Relaxed structures: I41md TaAs(001) on Fm-3m Au(110)

6 cells of TaAs(001) on 6 of Au(110), with [010] along [1-1-1]; the film is strained by +3.6% and −2.3% in the plane and −0.3% along its normal. The learned potential PET-MAD placed the film on the substrate, for up to three pairs of terminations. DFT then relaxed up to 6 Å on each side of the interface, with the rest of the substrate held and the rest of the film rigid, and the same atoms of each slab alone.

The interface (24 As, 48 Au and 24 Ta atoms), relaxed in r2SCAN+rVV10:
96
Lattice="5.8147 4.1116 0 -5.8147 8.2232 0 0 0 35.84" pbc="T T F"
Au -1.448 2.052 7.017
Au 1.46 2.052 7.017
Au -4.355 6.164 7.017
Au -1.448 6.164 7.017
Au 1.46 6.164 7.017
Au -1.448 10.275 7.017
Au -2.903 4.108 8.276
Au 0.005 4.108 8.276
Au 2.912 4.108 8.276
Au -5.81 8.22 8.276
Au -2.903 8.219 8.276
Au 0.005 8.22 8.276
Au -1.45 2.054 9.86
Au 1.458 2.054 9.86
Au -4.357 6.166 9.86
Au -1.45 6.166 9.86
Au 1.458 6.166 9.86
Au -1.45 10.278 9.86
Au 0.002 0.001 11.274
Au -2.906 4.112 11.274
Au 0.002 4.112 11.274
Au 2.909 4.112 11.274
Au -2.906 8.224 11.274
Au 0.001 8.224 11.274
Au -1.402 6.136 12.723
Au 1.487 6.168 12.73
Au 1.43 10.275 12.702
Au -1.406 2.055 12.761
Au 1.472 2.087 12.8
Au -1.461 10.322 12.828
Au -2.912 8.178 14.04
Au 0.039 8.309 14.14
Au 0.034 0.064 14.217
Au -2.821 4.099 14.164
Au 0.053 4.087 14.216
Au 2.927 4.143 14.207
Au -4.157 6.215 15.531
Au 1.465 6.234 15.621
Au -1.345 6.347 15.613
Au -1.384 2.044 15.737
Au -2.387 10.115 15.767
Au -0.011 8.678 16.932
Au -0.378 11.587 16.889
Au -0.121 4.34 17.04
Au 2.826 4.269 17.116
Au 2.86 8.187 17.063
Au 1.004 1.776 17.174
Au -2.85 7.875 17.401
Ta -1.412 2.817 19.044
Ta -2.468 10.379 19.05
Ta -3.521 5.663 19.159
Ta -0.566 7.546 19.236
Ta 1.344 4.912 19.25
Ta -5.317 8.308 19.255
As 1.914 7.293 20.023
As 0.963 2.502 20.131
As 3.856 4.561 20.052
As -1.099 5.187 20.083
As -0.095 9.997 20.091
As -2.937 8.008 20.192
Ta -0.521 1.453 22.018
Ta 2.38 3.55 22.012
Ta -2.494 4.201 21.998
Ta 0.432 6.255 22.004
Ta -4.433 6.945 22.041
Ta -1.487 9.004 22.051
As -0.058 3.866 22.988
As 2.861 5.927 22.987
As -1.994 6.593 22.998
As 0.922 8.649 22.994
As -3.92 9.358 23.002
As -1.024 11.408 22.997
Ta 0.917 2.493 24.967
Ta 3.824 4.549 24.967
Ta -1.021 5.234 24.967
Ta 1.886 7.29 24.967
Ta -2.96 7.975 24.967
Ta -0.052 10.031 24.967
As -1.505 2.836 25.917
As 1.402 4.891 25.917
As -3.443 5.577 25.917
As -0.536 7.632 25.917
As -5.382 8.318 25.917
As -2.474 10.373 25.917
Ta -0.049 3.865 27.887
Ta 2.858 5.921 27.887
Ta -1.987 6.606 27.887
Ta 0.92 8.662 27.887
Ta -3.925 9.347 27.887
Ta -1.018 11.403 27.887
As -0.538 1.465 28.863
As 2.369 3.521 28.863
As -2.477 4.206 28.863
As 0.431 6.262 28.863
As -4.415 6.947 28.863
As -1.508 9.003 28.863

The strained slab of I41md TaAs(001) alone (24 As and 24 Ta atoms), relaxed in r2SCAN+rVV10:
48
Lattice="5.8147 4.1116 0 -5.8147 8.2232 0 0 0 24" pbc="T T F"
As 0.954 2.489 6.379
As 3.862 4.545 6.378
Ta 0.253 0.398 7.838
Ta -1.257 2.531 7.829
Ta 3.161 2.451 7.837
Ta 1.653 4.585 7.831
Ta -3.405 5.57 8.197
Ta -0.499 7.628 8.197
As -0.873 5.074 8.468
As 2.033 7.129 8.468
As -3.032 8.125 8.465
As -0.124 10.182 8.465
Ta -0.498 1.458 10.384
Ta 2.409 3.514 10.384
Ta -2.435 4.197 10.457
Ta 0.472 6.253 10.457
Ta -4.375 6.941 10.457
Ta -1.468 8.998 10.457
As 0.011 3.822 11.405
As 2.918 5.878 11.405
As -3.915 9.373 11.405
As -1.007 11.429 11.405
As -1.952 6.598 11.455
As 0.956 8.653 11.455
Ta 0.955 2.486 13.427
Ta 3.863 4.541 13.427
Ta -0.983 5.227 13.427
Ta 1.925 7.282 13.427
Ta -2.921 7.968 13.427
Ta -0.014 10.024 13.427
As -1.467 2.828 14.377
As 1.441 4.884 14.377
As -3.405 5.569 14.377
As -0.498 7.625 14.377
As -5.343 8.31 14.377
As -2.436 10.366 14.377
Ta -0.01 3.857 16.347
Ta 2.897 5.913 16.347
Ta -1.949 6.599 16.347
Ta 0.959 8.654 16.347
Ta -3.887 9.34 16.347
Ta -0.98 11.396 16.347
As -0.5 1.457 17.322
As 2.408 3.513 17.322
As -2.438 4.198 17.322
As 0.469 6.254 17.322
As -4.376 6.939 17.322
As -1.469 8.995 17.322
